Relaxed point defects in SrPdTeO6 (P312)

Each is one defect in a periodic cell, named by the atoms that it adds and removes. Nearby atoms may have rearranged, and its site needn't be the most stable one. Unless it was free, the lattice is the bulk crystal's, which may come from another functional.

One O vacancy (O47Pd8Sr8Te8, charge +2), loosely relaxed in r2SCAN:
71
Lattice="-5.1928 -8.9942 0 -10.3856 0 0 0 0 -10.8492" pbc="T T T"
O -11.953 -6.076 -9.368
O -6.68 -2.746 -9.293
O -12.39 -8.957 -9.185
O -7.086 -8.954 -9.211
O -14.579 -7.39 -9.21
O -9.332 -7.329 -9.242
O -6.839 -6.156 -9.199
O -9.62 -4.42 -9.16
O -4.503 -4.438 -9.21
O -11.995 -2.865 -9.201
O -9.496 -1.681 -9.174
O -4.236 -1.661 -9.175
Te -12.876 -7.322 -8.347
Pd -10.303 -5.977 -8.154
Pd -7.815 -1.639 -8.173
Te -7.753 -7.499 -8.139
Pd -5.175 -5.997 -8.133
Te -10.434 -3.012 -8.107
Te -5.126 -2.986 -8.091
Pd -2.572 -1.48 -8.108
O -11.396 -7.396 -7.139
O -6.154 -7.354 -7.053
O -13.856 -6.283 -7.064
O -5.858 -4.46 -7.071
O -8.422 -8.935 -7.032
O -8.699 -6.205 -7.037
O -11.048 -4.485 -7.041
O -8.797 -2.825 -7.017
O -3.56 -2.836 -7.005
O -11.286 -1.684 -7.014
O -6.161 -1.741 -7.038
Sr -10.347 -8.989 -5.38
Sr -12.979 -4.512 -5.355
Sr -7.782 -4.528 -5.361
Sr -5.339 -8.98 -5.291
O -12.349 -8.955 -3.833
O -7.173 -8.948 -3.787
O -14.582 -7.344 -3.807
O -9.391 -7.346 -3.785
O -12.055 -6.205 -3.805
O -6.868 -6.212 -3.794
O -9.739 -4.456 -3.8
O -4.55 -4.452 -3.806
O -6.817 -2.854 -3.807
O -12.002 -2.843 -3.802
O -9.489 -1.692 -3.809
O -4.293 -1.692 -3.805
Te -12.988 -7.501 -2.717
Te -7.808 -7.49 -2.688
Pd -10.4 -6 -2.707
Pd -5.197 -5.998 -2.71
Te -10.406 -3.002 -2.717
Te -5.226 -2.996 -2.727
Pd -7.815 -1.498 -2.725
Pd -2.629 -1.499 -2.71
O -13.662 -8.951 -1.635
O -8.46 -8.951 -1.604
O -11.393 -7.37 -1.633
O -6.206 -7.345 -1.618
O -13.905 -6.189 -1.628
O -8.734 -6.187 -1.61
O -11.064 -4.455 -1.625
O -5.863 -4.453 -1.625
O -8.817 -2.839 -1.623
O -3.647 -2.823 -1.629
O -11.345 -1.712 -1.622
O -6.152 -1.696 -1.632
Sr -7.786 -4.516 -0.068
Sr -2.627 -4.401 -0.105
Sr -0.028 -0.036 -0.072
Sr -5.181 -0.033 -0.04

One O vacancy (O47Pd8Sr8Te8), loosely relaxed in r2SCAN:
71
Lattice="-5.1928 -8.9942 0 -10.3856 0 0 0 0 -10.8492" pbc="T T T"
Sr -12.98 -4.504 -10.823
Sr -7.794 -4.49 -10.828
O -12.302 -8.935 -9.374
O -7.142 -8.943 -9.24
O -14.595 -7.368 -9.218
O -9.386 -7.322 -9.222
O -12.084 -6.181 -9.175
O -6.846 -6.178 -9.215
O -4.469 -4.472 -9.169
O -9.702 -4.417 -9.171
O -11.981 -2.858 -9.189
O -6.75 -2.897 -9.247
O -4.259 -1.711 -9.235
O -9.511 -1.627 -9.198
Te -12.956 -7.578 -8.173
Te -7.785 -7.485 -8.145
Pd -10.387 -5.983 -8.112
Pd -5.168 -6.015 -8.109
Te -10.385 -2.957 -8.096
Te -5.215 -2.996 -8.141
Pd -2.612 -1.491 -8.132
Pd -7.823 -1.385 -8.14
O -8.46 -8.931 -7.056
O -11.357 -7.402 -7.057
O -6.185 -7.384 -7.056
O -6.119 -1.646 -7.075
O -13.918 -6.304 -6.994
O -8.695 -6.175 -7.048
O -5.842 -4.458 -7.024
O -11.03 -4.429 -7.004
O -3.622 -2.824 -7.034
O -8.827 -2.702 -6.98
O -11.337 -1.657 -7.025
Sr -7.808 -4.456 -5.445
Sr -2.622 -4.508 -5.444
Sr -5.141 -0.038 -5.418
Sr -0.066 -0.007 -5.379
O -7.136 -8.951 -3.81
O -12.331 -8.948 -3.831
O -9.391 -7.358 -3.793
O -14.582 -7.348 -3.811
O -12.062 -6.185 -3.8
O -6.873 -6.188 -3.809
O -9.714 -4.46 -3.791
O -4.524 -4.452 -3.792
O -11.981 -2.864 -3.798
O -6.781 -2.856 -3.801
O -9.467 -1.699 -3.809
O -4.262 -1.706 -3.794
Te -12.986 -7.496 -2.722
Te -7.794 -7.49 -2.715
Pd -10.391 -6.002 -2.708
Pd -5.198 -5.996 -2.717
Te -10.386 -3.006 -2.711
Te -5.195 -3.002 -2.704
Pd -7.791 -1.5 -2.726
Pd -2.595 -1.507 -2.711
O -13.666 -8.952 -1.651
O -8.44 -8.951 -1.627
O -11.393 -7.364 -1.634
O -6.198 -7.353 -1.639
O -13.909 -6.192 -1.63
O -8.718 -6.194 -1.619
O -11.053 -4.457 -1.618
O -5.864 -4.457 -1.621
O -8.789 -2.851 -1.631
O -3.598 -2.853 -1.618
O -11.305 -1.695 -1.63
O -6.117 -1.683 -1.636
Sr -5.141 -0.015 -0.009
Sr -0.012 -0.002 -0.013

One O vacancy (O47Pd8Sr8Te8, charge -2), loosely relaxed in r2SCAN:
71
Lattice="-5.1928 -8.9942 0 -10.3856 0 0 0 0 -10.8492" pbc="T T T"
Sr -15.466 -8.918 -10.779
Sr -7.818 -4.468 -10.789
Sr -5.331 -0.025 -10.76
Sr -12.923 -4.654 -10.747
O -6.506 -2.851 -9.59
O -12.468 -8.949 -9.299
O -6.819 -6.197 -9.297
O -9.797 -4.446 -9.254
O -7.048 -8.953 -9.21
O -9.342 -7.379 -9.223
O -14.548 -7.252 -9.205
O -4.367 -4.41 -9.158
O -9.65 -1.701 -9.214
O -4.213 -1.592 -9.222
O -12.06 -6.288 -9.083
O -1.701 -2.925 -9.139
Te -7.717 -7.467 -8.173
Te -5.236 -2.922 -8.237
Pd -10.355 -6.048 -8.102
Pd -5.144 -5.913 -8.141
Te -10.453 -3.042 -8.11
Pd -7.967 -1.476 -8.138
Pd -2.601 -1.473 -8.101
Te -13.012 -7.615 -7.95
O -6.126 -7.328 -7.078
O -8.608 -6.147 -7.09
O -5.926 -4.36 -7.132
O -6.189 -1.666 -7.134
O -8.372 -8.887 -7.024
O -11.243 -7.401 -6.988
O -3.556 -6.018 -7.003
O -11.06 -4.513 -7.008
O -8.89 -2.865 -7.014
O -3.694 -2.73 -7.013
O -11.356 -1.754 -6.964
Sr -7.779 -4.457 -5.481
Sr -2.631 -4.396 -5.474
Sr -5.116 -0.135 -5.495
Sr -0.084 -0.013 -5.444
O -12.291 -8.936 -3.858
O -7.147 -8.967 -3.798
O -14.574 -7.376 -3.848
O -9.414 -7.374 -3.799
O -6.905 -6.214 -3.808
O -12.076 -6.14 -3.809
O -4.53 -4.473 -3.789
O -9.698 -4.434 -3.794
O -6.749 -2.869 -3.806
O -11.962 -2.846 -3.774
O -9.454 -1.688 -3.827
O -4.234 -1.742 -3.779
Te -12.982 -7.487 -2.763
Pd -7.759 -1.492 -2.753
Te -7.825 -7.515 -2.703
Pd -10.391 -5.984 -2.725
Pd -5.222 -6.026 -2.726
Te -10.363 -2.981 -2.704
Te -5.177 -3.028 -2.68
Pd -2.588 -1.517 -2.675
O -13.635 -8.946 -1.68
O -6.09 -1.671 -1.661
O -8.5 -8.962 -1.614
O -6.217 -7.39 -1.641
O -11.405 -7.34 -1.648
O -13.924 -6.222 -1.644
O -8.723 -6.185 -1.629
O -5.875 -4.47 -1.608
O -11.036 -4.437 -1.619
O -3.574 -2.9 -1.599
O -8.759 -2.837 -1.642
O -11.267 -1.659 -1.617

One O vacancy (O47Pd8Sr8Te8, charge -1, atomic moments summing to 0.9 μB), loosely relaxed in r2SCAN:
71
Lattice="-5.1928 -8.9942 0 -10.3856 0 0 0 0 -10.8492" pbc="T T T"
Sr -15.529 -8.94 -10.818
Sr -12.946 -4.585 -10.777
Sr -7.81 -4.484 -10.811
Sr -5.225 -0.01 -10.809
O -6.64 -2.893 -9.394
O -12.375 -8.939 -9.344
O -6.833 -6.188 -9.262
O -7.104 -8.942 -9.236
O -14.571 -7.292 -9.222
O -9.369 -7.341 -9.224
O -9.755 -4.425 -9.223
O -4.414 -4.438 -9.163
O -12.034 -2.884 -9.172
O -9.571 -1.668 -9.223
O -4.239 -1.658 -9.23
O -12.079 -6.237 -9.113
Te -7.754 -7.47 -8.163
Te -5.218 -2.963 -8.177
Pd -7.876 -1.444 -8.162
Pd -10.376 -6.009 -8.105
Pd -5.156 -5.959 -8.126
Te -10.416 -2.993 -8.115
Pd -2.605 -1.475 -8.125
Te -12.995 -7.61 -8.038
O -6.156 -7.357 -7.075
O -8.645 -6.153 -7.074
O -5.877 -4.406 -7.063
O -6.147 -1.659 -7.099
O -8.422 -8.905 -7.048
O -11.29 -7.38 -7.013
O -3.555 -6.132 -6.993
O -11.041 -4.457 -7.01
O -8.855 -2.78 -7.009
O -3.644 -2.774 -7.024
O -11.336 -1.685 -7.013
Sr -7.797 -4.451 -5.469
Sr -2.621 -4.454 -5.465
Sr -5.129 -0.073 -5.46
Sr -5.262 -8.993 -5.417
O -7.135 -8.955 -3.804
O -12.318 -8.937 -3.849
O -14.587 -7.354 -3.82
O -9.399 -7.358 -3.802
O -12.071 -6.16 -3.806
O -6.883 -6.193 -3.812
O -4.522 -4.457 -3.791
O -9.707 -4.444 -3.794
O -11.972 -2.852 -3.784
O -6.766 -2.857 -3.804
O -9.458 -1.688 -3.817
O -4.246 -1.717 -3.789
Te -12.984 -7.488 -2.742
Te -7.806 -7.496 -2.715
Pd -10.392 -5.989 -2.72
Pd -5.207 -6.002 -2.723
Te -10.374 -2.99 -2.707
Te -5.183 -3.008 -2.696
Pd -7.775 -1.492 -2.741
Pd -2.589 -1.506 -2.693
O -13.652 -8.946 -1.668
O -8.468 -8.949 -1.625
O -11.396 -7.35 -1.645
O -6.205 -7.361 -1.643
O -13.915 -6.198 -1.64
O -8.721 -6.185 -1.631
O -5.872 -4.463 -1.625
O -11.041 -4.445 -1.618
O -3.585 -2.871 -1.608
O -8.769 -2.84 -1.64
O -11.284 -1.672 -1.622
O -6.104 -1.673 -1.65

One O vacancy (O47Pd8Sr8Te8, charge +1, atomic moments summing to 0.9 μB), loosely relaxed in r2SCAN:
71
Lattice="-5.1928 -8.9942 0 -10.3856 0 0 0 0 -10.8492" pbc="T T T"
O -11.986 -6.062 -9.315
O -6.669 -2.823 -9.322
O -7.112 -8.953 -9.223
O -12.355 -8.929 -9.241
O -14.579 -7.397 -9.205
O -9.348 -7.311 -9.244
O -6.835 -6.166 -9.196
O -4.463 -4.478 -9.177
O -11.986 -2.868 -9.18
O -9.517 -1.657 -9.164
O -4.236 -1.693 -9.212
O -9.637 -4.409 -9.143
Te -12.877 -7.366 -8.328
Te -7.769 -7.501 -8.141
Pd -10.323 -5.964 -8.14
Pd -5.171 -6.017 -8.115
Te -10.412 -2.977 -8.077
Te -5.179 -2.997 -8.131
Pd -7.843 -1.532 -8.111
Pd -2.597 -1.492 -8.115
O -8.46 -8.935 -7.05
O -11.389 -7.403 -7.12
O -5.852 -4.475 -7.056
O -6.176 -7.379 -7.048
O -13.869 -6.33 -7.033
O -8.7 -6.198 -7.038
O -11.042 -4.467 -7.019
O -8.836 -2.775 -6.957
O -3.598 -2.838 -7.026
O -11.33 -1.677 -6.994
O -6.14 -1.725 -7.037
Sr -7.791 -4.491 -5.403
Sr -2.611 -4.499 -5.396
Sr -5.162 -0.03 -5.407
Sr -0.107 -0.004 -5.326
O -12.348 -8.949 -3.83
O -7.154 -8.949 -3.796
O -9.392 -7.356 -3.788
O -14.584 -7.342 -3.805
O -12.06 -6.192 -3.8
O -6.871 -6.199 -3.799
O -9.727 -4.459 -3.792
O -4.542 -4.451 -3.798
O -11.996 -2.857 -3.795
O -6.808 -2.853 -3.803
O -9.487 -1.694 -3.8
O -4.281 -1.699 -3.805
Te -12.989 -7.494 -2.716
Te -7.802 -7.489 -2.699
Pd -10.394 -6.003 -2.705
Pd -5.199 -5.996 -2.709
Te -10.398 -3.008 -2.711
Te -5.219 -2.995 -2.719
Pd -7.81 -1.497 -2.723
Pd -2.617 -1.501 -2.712
O -8.456 -8.951 -1.614
O -13.667 -8.948 -1.64
O -11.392 -7.372 -1.634
O -6.2 -7.353 -1.624
O -13.906 -6.185 -1.624
O -8.724 -6.188 -1.613
O -11.059 -4.459 -1.618
O -5.865 -4.451 -1.621
O -8.808 -2.842 -1.622
O -3.634 -2.826 -1.627
O -11.335 -1.711 -1.622
O -6.138 -1.683 -1.639
Sr -2.626 -4.403 -0.057
Sr -7.782 -4.491 -0.015
Sr -10.407 -0.045 -0.039
Sr -5.17 -0.042 -0.016

Te in place of one Pd atom (O48Pd7Sr8Te9, charge +2), loosely relaxed in r2SCAN:
72
Lattice="-5.1928 -8.9942 0 -10.3856 0 0 0 0 -10.8492" pbc="T T T"
O -12.312 -8.962 -9.243
O -7.07 -8.938 -9.177
O -9.392 -7.34 -9.249
O -4.198 -7.252 -9.231
O -12.093 -6.153 -9.177
O -6.772 -6.229 -9.234
O -9.722 -4.454 -9.229
O -4.6 -4.512 -9.232
O -11.981 -2.85 -9.225
O -6.8 -2.905 -9.175
O -9.457 -1.694 -9.228
O -4.258 -1.689 -9.246
Te -12.917 -7.532 -8.137
Te -7.852 -7.532 -8.141
Pd -10.385 -5.976 -8.14
Te -5.191 -5.998 -8.139
Te -10.385 -2.998 -8.139
Te -5.193 -2.928 -8.138
Pd -7.806 -1.51 -8.139
Pd -2.578 -1.51 -8.139
O -13.697 -8.939 -7.099
O -8.674 -6.15 -7.104
O -3.583 -2.902 -7.102
O -8.79 -2.849 -7.053
O -11.311 -1.691 -7.051
O -8.458 -8.96 -7.033
O -11.376 -7.34 -7.031
O -6.185 -7.25 -7.047
O -3.61 -6.231 -7.043
O -11.047 -4.454 -7.049
O -5.781 -4.513 -7.044
O -6.128 -1.691 -7.029
Sr -12.945 -4.48 -5.351
Sr -7.825 -4.477 -5.351
Sr -10.388 -0.043 -5.35
Sr -5.193 -0.003 -5.346
O -7.13 -8.951 -3.804
O -12.326 -8.95 -3.804
O -14.577 -7.347 -3.805
O -9.377 -7.342 -3.802
O -12.053 -6.198 -3.805
O -6.86 -6.193 -3.807
O -9.733 -4.454 -3.803
O -4.529 -4.456 -3.806
O -11.973 -2.841 -3.802
O -6.783 -2.848 -3.802
O -9.453 -1.706 -3.804
O -4.263 -1.704 -3.804
Te -12.986 -7.493 -2.714
Te -7.784 -7.494 -2.714
Pd -10.385 -6 -2.714
Pd -5.192 -5.997 -2.714
Te -10.386 -2.998 -2.714
Te -5.193 -3.004 -2.714
Pd -7.786 -1.499 -2.713
Pd -2.599 -1.499 -2.713
O -13.64 -8.95 -1.623
O -8.444 -8.949 -1.624
O -11.394 -7.341 -1.626
O -6.195 -7.345 -1.623
O -13.909 -6.191 -1.622
O -8.715 -6.195 -1.625
O -11.037 -4.454 -1.623
O -5.856 -4.456 -1.621
O -8.798 -2.839 -1.625
O -3.603 -2.846 -1.625
O -11.317 -1.704 -1.624
O -6.121 -1.702 -1.625
Sr -12.946 -4.476 -0.078
Sr -7.825 -4.48 -0.077
Sr -10.382 -0.042 -0.078
Sr -5.192 -0.002 -0.082

Te in place of one Pd atom (O48Pd7Sr8Te9), loosely relaxed in r2SCAN:
72
Lattice="-5.1928 -8.9942 0 -10.3856 0 0 0 0 -10.8492" pbc="T T T"
Sr -5.174 -8.921 -10.822
Sr -7.738 -4.548 -10.823
Sr -2.667 -4.517 -10.823
O -9.381 -7.351 -9.26
O -6.826 -6.389 -9.256
O -4.281 -1.689 -9.254
O -12.3 -8.941 -9.248
O -14.419 -7.222 -9.249
O -11.985 -6.148 -9.213
O -9.654 -4.419 -9.209
O -4.712 -4.385 -9.247
O -11.987 -2.924 -9.206
O -6.858 -2.809 -9.214
O -9.519 -1.648 -9.208
O -1.936 -0.041 -9.22
Te -7.843 -7.616 -8.129
Te -12.849 -7.478 -8.121
Pd -10.31 -5.982 -8.149
Te -10.386 -2.996 -8.129
Te -5.273 -2.891 -8.123
Pd -2.626 -1.57 -8.149
Pd -7.836 -1.44 -8.147
Te -5.193 -5.999 -8.009
O -13.662 -8.888 -7.077
O -11.221 -7.405 -7.099
O -8.648 -6.205 -7.084
O -3.646 -2.895 -7.081
O -6.147 -1.519 -7.097
O -3.412 -0.065 -7.111
O -10.974 -4.469 -7.023
O -8.816 -2.774 -7.025
O -11.366 -1.746 -7.026
O -6.367 -7.543 -6.939
O -13.659 -6.242 -6.929
O -5.942 -4.215 -6.936
Sr -10.387 -8.993 -5.375
Sr -7.879 -4.47 -5.402
Sr -12.914 -4.435 -5.402
Sr -10.365 -0.088 -5.403
O -12.332 -8.968 -3.796
O -7.12 -8.93 -3.793
O -14.596 -7.375 -3.791
O -9.392 -7.323 -3.795
O -12.074 -6.196 -3.793
O -6.875 -6.158 -3.794
O -4.493 -4.456 -3.792
O -9.751 -4.445 -3.765
O -6.773 -2.864 -3.791
O -11.96 -2.825 -3.764
O -9.449 -1.721 -3.766
O -4.243 -1.696 -3.797
Te -12.996 -7.509 -2.713
Te -7.796 -7.473 -2.714
Pd -10.41 -5.993 -2.692
Pd -5.192 -5.995 -2.717
Te -10.387 -2.996 -2.655
Te -5.172 -3.001 -2.714
Pd -7.778 -1.52 -2.693
Pd -2.584 -1.477 -2.692
O -13.648 -8.965 -1.616
O -8.463 -8.925 -1.627
O -11.403 -7.364 -1.629
O -6.207 -7.326 -1.622
O -13.917 -6.208 -1.62
O -8.727 -6.177 -1.618
O -11.084 -4.452 -1.591
O -5.834 -4.451 -1.619
O -8.775 -2.876 -1.593
O -3.584 -2.842 -1.618
O -11.295 -1.66 -1.592
O -6.094 -1.695 -1.627
Sr -5.192 0.001 -0.019

Te in place of one Pd atom (O48Pd7Sr8Te9, charge +1, atomic moments summing to 0.9 μB), loosely relaxed in r2SCAN:
72
Lattice="-5.1928 -8.9942 0 -10.3856 0 0 0 0 -10.8492" pbc="T T T"
O -14.489 -7.309 -9.273
O -6.87 -6.288 -9.285
O -4.593 -4.396 -9.271
O -12.276 -8.981 -9.229
O -7.096 -8.955 -9.195
O -9.431 -7.359 -9.236
O -12.073 -6.162 -9.185
O -9.723 -4.452 -9.231
O -11.978 -2.854 -9.224
O -6.8 -2.879 -9.186
O -9.459 -1.699 -9.233
O -4.259 -1.644 -9.229
Te -12.905 -7.539 -8.135
Te -7.865 -7.54 -8.146
Pd -10.385 -5.979 -8.138
Te -5.191 -5.998 -8.138
Te -10.384 -2.999 -8.139
Te -5.192 -2.911 -8.134
Pd -7.804 -1.508 -8.139
Pd -2.582 -1.508 -8.139
O -13.678 -8.953 -7.087
O -8.496 -8.98 -7.052
O -8.694 -6.163 -7.093
O -3.583 -2.872 -7.084
O -8.793 -2.85 -7.051
O -11.307 -1.693 -7.052
O -11.341 -7.36 -7.043
O -6.279 -7.317 -7.01
O -13.9 -6.287 -6.996
O -11.044 -4.45 -7.044
O -5.785 -4.397 -6.996
O -6.13 -1.644 -7.044
Sr -12.959 -4.485 -5.388
Sr -7.815 -4.486 -5.388
Sr -10.385 -0.027 -5.388
Sr -5.191 -0.003 -5.369
O -12.321 -8.95 -3.801
O -7.127 -8.951 -3.805
O -14.578 -7.352 -3.801
O -9.378 -7.343 -3.8
O -12.055 -6.194 -3.803
O -6.861 -6.189 -3.803
O -9.726 -4.452 -3.802
O -4.523 -4.457 -3.801
O -6.785 -2.853 -3.8
O -11.976 -2.849 -3.8
O -9.457 -1.7 -3.804
O -4.265 -1.702 -3.801
Te -12.985 -7.494 -2.714
Te -7.784 -7.493 -2.715
Pd -10.385 -5.998 -2.714
Pd -5.191 -5.999 -2.714
Te -10.386 -2.997 -2.714
Te -5.192 -3.005 -2.713
Pd -7.788 -1.5 -2.714
Pd -2.597 -1.499 -2.714
O -13.643 -8.951 -1.624
O -8.448 -8.949 -1.628
O -6.192 -7.351 -1.629
O -11.392 -7.343 -1.628
O -13.906 -6.188 -1.625
O -8.712 -6.191 -1.627
O -11.044 -4.452 -1.625
O -5.859 -4.457 -1.624
O -8.796 -2.846 -1.627
O -3.6 -2.849 -1.625
O -11.311 -1.696 -1.626
O -6.12 -1.701 -1.627
Sr -5.191 -0.004 -0.06
Sr -12.958 -4.487 -0.04
Sr -7.812 -4.483 -0.04
Sr -10.384 -0.026 -0.041

Te in place of one Sr atom (O48Pd8Sr7Te9, charge +2), loosely relaxed in r2SCAN:
72
Lattice="-5.1928 -8.9942 0 -10.3856 0 0 0 0 -10.8492" pbc="T T T"
Sr -10.316 -8.981 -10.824
Sr -7.738 -4.596 -10.819
Sr -13.009 -4.549 -10.827
O -9.493 -1.563 -9.595
O -7.122 -8.975 -9.273
O -12.23 -8.896 -9.266
O -14.55 -7.388 -9.293
O -9.751 -4.428 -9.321
O -6.771 -2.84 -9.308
O -1.64 -2.838 -9.307
O -9.363 -7.336 -9.221
O -12.03 -6.167 -9.235
O -6.851 -6.209 -9.22
O -4.541 -4.47 -9.249
O -4.299 -1.69 -9.22
Pd -7.773 -1.443 -8.289
Te -12.956 -7.471 -8.168
Pd -5.186 -6.028 -8.164
Te -10.444 -3.009 -8.244
Te -5.213 -3.025 -8.174
Pd -2.621 -1.494 -8.176
Te -7.769 -7.509 -8.141
Pd -10.362 -5.983 -8.15
O -8.814 -2.807 -7.272
O -11.269 -1.642 -7.182
O -13.628 -8.951 -7.128
O -8.453 -8.964 -7.062
O -6.17 -7.381 -7.065
O -11.363 -7.328 -7.061
O -13.892 -6.191 -7.076
O -8.688 -6.186 -7.057
O -5.864 -4.482 -7.077
O -11.052 -4.411 -7.089
O -3.648 -2.829 -7.053
O -6.229 -1.729 -7.097
Sr -7.798 -4.45 -5.481
Sr -10.363 -0.034 -5.458
Sr -2.59 -4.471 -5.44
Sr -5.22 -0.024 -5.439
O -7.096 -8.949 -3.77
O -9.41 -7.377 -3.782
O -12.092 -6.204 -3.781
O -6.876 -6.164 -3.784
O -9.717 -4.515 -3.787
O -4.519 -4.442 -3.771
O -6.733 -2.763 -3.773
O -14.616 -7.426 -3.72
O -11.934 -2.837 -3.662
O -9.439 -1.736 -3.721
O -4.153 -1.694 -3.74
O -12.361 -8.974 -3.645
Te -13.01 -7.462 -2.678
Te -7.79 -7.486 -2.718
Pd -10.405 -6.035 -2.688
Pd -5.208 -6.002 -2.691
Te -10.324 -3.078 -2.669
Te -5.139 -2.997 -2.65
Pd -7.784 -1.566 -2.607
Pd -2.557 -1.449 -2.622
O -8.467 -8.923 -1.617
O -11.458 -7.367 -1.561
O -6.18 -7.378 -1.608
O -13.943 -6.206 -1.587
O -8.731 -6.211 -1.619
O -11.042 -4.464 -1.568
O -5.844 -4.454 -1.61
O -8.726 -2.983 -1.602
O -3.562 -2.822 -1.556
O -6.087 -1.706 -1.57
O -11.128 -1.589 -1.414
O -8.64 -0.095 -1.374
Te -10.227 -0.247 -0.142

Te in place of one Sr atom (O48Pd8Sr7Te9, atomic moments summing to 1.8 μB), loosely relaxed in r2SCAN:
72
Lattice="-5.1928 -8.9942 0 -10.3856 0 0 0 0 -10.8492" pbc="T T T"
Te -15.568 -8.984 -10.406
O -6.858 -8.868 -9.388
O -9.612 -1.494 -9.351
O -14.663 -7.519 -9.32
O -12.274 -8.906 -9.228
O -9.355 -7.373 -9.25
O -12.085 -6.192 -9.24
O -6.92 -6.138 -9.216
O -4.555 -4.451 -9.215
O -9.705 -4.425 -9.247
O -11.973 -2.934 -9.226
O -6.78 -2.812 -9.227
O -4.262 -1.722 -9.211
Pd -10.381 -6.003 -8.157
Pd -5.241 -5.991 -8.151
Pd -7.775 -1.446 -8.162
Te -12.945 -7.498 -8.121
Te -7.794 -7.449 -8.13
Te -10.422 -3.036 -8.127
Te -5.203 -2.997 -8.101
Pd -2.569 -1.557 -8.147
O -13.679 -8.921 -7.071
O -8.411 -8.918 -7.113
O -6.201 -7.366 -7.069
O -13.902 -6.21 -7.102
O -8.819 -2.843 -7.128
O -11.273 -1.696 -7.066
O -11.359 -7.352 -7.048
O -8.73 -6.164 -7.05
O -11.06 -4.487 -7.043
O -5.92 -4.441 -7.038
O -6.126 -1.712 -7
O -3.695 -2.891 -6.945
Sr -7.811 -4.47 -5.398
Sr -2.613 -4.508 -5.396
Sr -5.14 -0.02 -5.409
Sr -0.009 -0.006 -5.384
O -12.307 -8.961 -3.782
O -7.113 -8.94 -3.763
O -14.569 -7.372 -3.767
O -9.363 -7.34 -3.783
O -12.057 -6.206 -3.784
O -6.851 -6.191 -3.772
O -4.52 -4.468 -3.789
O -9.733 -4.431 -3.779
O -6.784 -2.862 -3.79
O -11.979 -2.838 -3.766
O -9.47 -1.684 -3.765
O -4.256 -1.7 -3.792
Te -12.972 -7.512 -2.681
Te -7.778 -7.487 -2.672
Pd -10.383 -5.992 -2.698
Pd -5.178 -6.011 -2.682
Te -10.393 -2.984 -2.668
Te -5.187 -3.006 -2.716
Pd -7.789 -1.505 -2.689
Pd -2.593 -1.486 -2.677
O -13.627 -8.965 -1.574
O -8.472 -8.939 -1.604
O -11.368 -7.358 -1.611
O -6.185 -7.348 -1.566
O -13.885 -6.19 -1.608
O -8.707 -6.169 -1.607
O -11.061 -4.453 -1.602
O -5.834 -4.456 -1.61
O -8.787 -2.86 -1.605
O -3.605 -2.844 -1.616
O -11.315 -1.676 -1.558
O -6.113 -1.713 -1.618
Sr -7.749 -4.468 -0.016
Sr -2.636 -4.48 -0.014
Sr -5.194 -0.056 -0.009

Te in place of one Sr atom (O48Pd8Sr7Te9, charge -2), loosely relaxed in r2SCAN:
72
Lattice="-5.1928 -8.9942 0 -10.3856 0 0 0 0 -10.8492" pbc="T T T"
Sr -7.676 -4.498 -10.847
O -9.485 -1.621 -9.515
O -14.545 -7.339 -9.258
O -9.656 -4.43 -9.293
O -11.99 -2.887 -9.277
O -1.931 -0.002 -9.285
O -12.216 -8.847 -9.219
O -9.38 -7.383 -9.238
O -6.868 -6.217 -9.232
O -12.048 -6.102 -9.22
O -4.565 -4.467 -9.218
O -6.739 -2.815 -9.218
O -4.273 -1.734 -9.189
Te -10.355 -2.969 -8.26
Te -7.779 -7.543 -8.167
Te -12.96 -7.435 -8.156
Pd -10.348 -5.974 -8.166
Pd -2.588 -1.541 -8.158
Pd -7.75 -1.405 -8.172
Pd -5.203 -6.021 -8.145
Te -5.195 -3.024 -8.071
O -11.247 -1.651 -7.16
O -8.449 -8.972 -7.053
O -13.632 -8.875 -7.063
O -6.184 -7.407 -7.076
O -13.902 -6.15 -7.056
O -8.679 -6.213 -7.078
O -5.909 -4.504 -7.052
O -10.994 -4.391 -7.102
O -3.55 -2.959 -7.062
O -8.81 -2.792 -7.145
O -11.38 -7.282 -7.039
O -6.019 -1.778 -6.914
Sr -7.846 -4.471 -5.451
Sr -10.432 -8.988 -5.404
Sr -12.879 -4.505 -5.401
Sr -10.364 -0.038 -5.431
O -6.678 -2.965 -3.909
O -4.285 -1.745 -3.921
O -7.081 -8.885 -3.788
O -9.367 -7.348 -3.817
O -6.871 -6.146 -3.802
O -9.784 -4.453 -3.828
O -4.389 -4.495 -3.771
O -12.386 -8.955 -3.744
O -14.611 -7.429 -3.731
O -12.104 -6.249 -3.741
O -11.961 -2.813 -3.716
O -9.529 -1.694 -3.715
Te -5.149 -3.007 -2.791
Te -7.787 -7.447 -2.718
Pd -10.425 -6.049 -2.671
Pd -5.175 -5.999 -2.702
Te -10.388 -3.064 -2.671
Pd -7.819 -1.609 -2.7
Pd -2.595 -1.404 -2.683
Te -13.025 -7.545 -2.638
O -6.108 -1.75 -1.669
O -8.5 -8.862 -1.631
O -6.188 -7.363 -1.597
O -13.92 -6.207 -1.586
O -8.713 -6.146 -1.63
O -11.125 -4.43 -1.567
O -5.808 -4.446 -1.645
O -8.799 -2.991 -1.615
O -3.616 -2.788 -1.618
O -11.47 -7.446 -1.539
O -11.169 -1.57 -1.372
O -8.654 -0.025 -1.39
Te -10.294 -0.223 -0.179
Sr -2.692 -4.485 -0.014
Sr -5.168 -0.112 -0.008
